Relaxed surfaces of Ag2ZnSiTe4 (I-4)

Miller indices refer to the conventional cell with roughly a = 6.3 Å, c = 12.1 Å. A slab's termination, or an adsorbate's site, needn't be the most stable one. Unless it was free, the lattice is the bulk crystal's, which may come from another functional.

A (101) slab (6 Ag, 3 Si, 12 Te and 3 Zn atoms), relaxed in r2SCAN with the first 10 atoms held:
24
Lattice="6.3371 0 0 -3.1686 6.7443 0 0 0 30.3221" pbc="T T F"
Te 1.521 5.882 11.934
Ag 3.169 3.767 12.794
Te 1.415 1.702 13.561
Ag 0 6.395 14.193
Te -1.521 4.234 15.029
Si 0 2.278 15.591
Te 4.922 0.273 16.247
Zn 3.169 4.906 16.99
Te 1.521 2.904 17.528
Ag 3.169 0.79 18.388
Te 0.907 4.609 7.694
Ag 3.055 6.016 8.228
Ag 2.858 3.185 8.953
Te 1.775 0.599 9.471
Si 0.023 5.271 9.981
Te -1.404 3.274 10.67
Zn 0.016 1.125 11.428
Te -1.744 5.454 19.12
Ag 0.174 3.583 19.935
Te 4.931 1.347 20.458
Si 3.208 6.088 21.184
Zn 2.818 1.846 21.86
Te 1.764 4.21 22.062
Te -1.661 6.742 23.055

A (110) slab (12 Ag, 6 Si, 24 Te and 6 Zn atoms), relaxed in r2SCAN with the first 24 atoms held:
48
Lattice="8.962 0 0 0 11.9072 0 0 0 27.8431" pbc="T T F"
Te 8.887 4.491 11.517
Te 4.406 10.445 11.517
Ag 2.241 2.977 11.681
Zn 6.722 2.977 11.681
Zn 2.241 8.93 11.681
Ag 6.722 8.93 11.681
Te 4.556 4.491 11.845
Te 0.075 10.445 11.845
Te 6.886 1.463 13.847
Te 2.405 7.416 13.847
Si 0 0 13.922
Ag 4.481 0 13.922
Ag 0 5.954 13.922
Si 4.481 5.954 13.922
Te 2.076 1.463 13.996
Te 6.557 7.416 13.996
Te 4.406 4.491 15.998
Te 8.887 10.445 15.998
Zn 2.241 2.977 16.162
Ag 6.722 2.977 16.162
Ag 2.241 8.93 16.162
Zn 6.722 8.93 16.162
Te 0.075 4.491 16.326
Te 4.556 10.445 16.326
Te 4.921 10.737 7.228
Te 0.065 4.791 7.301
Ag 3.117 9 7.976
Zn 1.602 3.141 8.266
Te 7.163 7.816 9.079
Te 6.351 1.825 9.324
Si 4.619 11.868 9.373
Te 2.296 1.149 9.545
Si 8.901 6.065 9.475
Te 2.228 7.223 9.691
Ag 8.543 0.424 9.945
Ag 5.066 6.582 10.168
Ag 8.377 0.628 17.675
Ag 4.9 6.377 17.898
Te 2.253 1.27 18.152
Te 2.185 7.103 18.298
Si 4.542 0.111 18.368
Si 8.824 5.914 18.47
Te 7.092 7.778 18.519
Te 6.28 1.862 18.764
Zn 2.879 9.095 19.577
Ag 1.364 3.046 19.867
Te 4.416 10.744 20.542
Te 8.522 4.784 20.615

A (101) slab (12 Ag, 6 Si, 24 Te and 6 Zn atoms), relaxed in r2SCAN with the first 22 atoms held:
48
Lattice="7.4515 0 0 -2.0621 11.4713 0 0 0 31.1826" pbc="T T F"
Te -0.08 1.858 11.934
Te 2.615 7.594 11.934
Ag 4.757 1.266 12.794
Ag 0 7.002 12.794
Te 3.633 3.731 13.561
Te -1.124 9.467 13.561
Ag 1.031 3.016 14.193
Ag 3.726 8.752 14.193
Te -0.278 5.312 15.029
Te 2.417 11.047 15.029
Si 4.757 4.767 15.591
Si 0 10.502 15.591
Te 0.849 1.165 16.247
Te 3.543 6.901 16.247
Zn 5.788 0.782 16.99
Zn 1.031 6.517 16.99
Te 4.677 3.124 17.528
Te -0.08 8.86 17.528
Ag 2.062 2.532 18.388
Ag 4.757 8.268 18.388
Te 0.938 4.997 19.156
Te 3.633 10.733 19.156
Te 6.342 2.973 7.804
Te 1.826 8.35 7.78
Ag 6.608 0.428 8.355
Ag -0.36 7.503 9.042
Ag 4.129 1.997 9.126
Te 2.36 4.132 9.304
Te 5.158 9.597 9.475
Si 2.669 9.153 9.912
Si 0.013 3.535 9.987
Te 1.501 11.328 10.691
Te 6.196 5.617 10.754
Zn 3.617 5.241 11.294
Zn -1.039 11.003 11.326
Ag 5.861 4.08 19.845
Ag 1.051 9.711 19.862
Te 1.925 0.724 20.486
Te 4.45 6.454 20.499
Si 6.918 0.388 21.116
Si 2.054 5.904 21.221
Zn 3.239 2.445 21.881
Zn 5.652 8.203 21.862
Te 5.826 2.452 22.075
Ag 2.545 9.954 22.145
Te 0.782 7.921 22.16
Te 2.096 4.354 23.145
Te 4.986 10.329 23.159

A (001) slab (6 Ag, 3 Si, 12 Te and 3 Zn atoms), relaxed in r2SCAN with the first 14 atoms held:
24
Lattice="6.3371 0 0 0 6.3371 0 0 0 32.2609" pbc="T T F"
Te 1.753 1.648 11.639
Te 4.584 4.69 11.639
Zn 3.169 0 13.154
Ag 0 3.169 13.154
Te 4.816 1.415 14.668
Te 1.521 4.922 14.668
Si 0 0 16.13
Ag 3.169 3.169 16.13
Te 1.415 1.521 17.593
Te 4.922 4.816 17.593
Ag 3.169 0 19.107
Zn 0 3.169 19.107
Te 4.69 1.753 20.622
Te 1.648 4.584 20.622
Te 4.586 1.748 8.607
Te 1.751 4.589 8.607
Zn 0 3.169 9.815
Ag 0 0 10.078
Si 3.169 3.169 10.138
Si 3.169 3.169 22.114
Ag 0 0 22.296
Te 2.021 1.513 23.61
Te 4.316 4.824 23.61
Ag 0 3.169 23.734

A (102) slab (10 Ag, 5 Si, 20 Te and 5 Zn atoms), relaxed in r2SCAN with the first 8 atoms held:
40
Lattice="6.3371 0 0 0 17.3902 0 0 0 23.3094" pbc="T T F"
Te 4.69 15.051 11.539
Te 4.922 1.967 11.649
Si 0 4.077 11.674
Ag 0 8.424 11.674
Te 4.584 10.569 11.736
Ag 0 12.772 11.674
Zn 0 17.119 11.674
Te 4.816 6.109 11.77
Te 4.614 2.321 6.679
Te 4.891 6.496 7.239
Te 4.325 15.176 7.337
Te 4.708 10.533 7.375
Ag 5.753 0.141 7.902
Zn 5.868 4.077 7.915
Ag 5.771 12.993 7.996
Si 5.925 8.521 8.104
Ag 3.629 1.86 9.176
Te 1.639 8.562 9.424
Ag 3.185 6.14 9.506
Zn 3.16 10.824 9.538
Te 1.705 12.969 9.476
Si 3.107 15.112 9.478
Te 1.47 3.961 9.61
Te 1.651 17.182 9.586
Ag 3.216 2.1 13.842
Te 1.367 4.131 13.806
Te 1.764 8.33 13.815
Si 3.114 10.454 13.82
Te 1.807 12.673 13.839
Zn 3.339 6.056 14.043
Te 1.296 16.855 13.96
Ag 3.595 14.98 14.112
Si 5.521 16.598 15.222
Zn 6.024 12.469 15.263
Ag 5.437 3.565 15.409
Ag 5.837 7.926 15.372
Te 4.567 10.43 15.86
Te 4.373 1.136 16.177
Te 4.367 5.882 16.351
Te 4.997 14.538 16.498
